Relaxed crystal structures

PdBi3 (Im-3), relaxed in r2SCAN:
{"group": "Im-3", "cell": {"a": 9.883}, "sites": [["Pd", "8c", 0.25, 0.25, 0.25], ["Bi", "24g", 0, 0.1573, 0.3408]]}

PdPt3 (I4/mmm), relaxed in r2SCAN:
{"group": "I4/mmm", "cell": {"a": 3.936, "c": 7.848}, "sites": [["Pd", "2a", 0, 0, 0], ["Pt", "2b", 0, 0, 0.5], ["Pt", "4d", 0, 0.5, 0.25]]}

V3Pd (Pm-3n), relaxed in r2SCAN:
{"group": "Pm-3n", "cell": {"a": 4.8}, "sites": [["V", "6c", 0.25, 0, 0.5], ["Pd", "2a", 0, 0, 0]]}

Lu3Pd (Pnma), relaxed in r2SCAN:
{"group": "Pnma", "cell": {"a": 6.899, "b": 9.481, "c": 6.309}, "sites": [["Lu", "4c", 0.0243, 0.25, 0.128], ["Lu", "8d", 0.1793, 0.0591, 0.6796], ["Pd", "4c", 0.391, 0.25, 0.9475]]}

Ti3Pd (Pm-3n), relaxed in r2SCAN:
{"group": "Pm-3n", "cell": {"a": 5.055}, "sites": [["Ti", "6c", 0.25, 0, 0.5], ["Pd", "2a", 0, 0, 0]]}
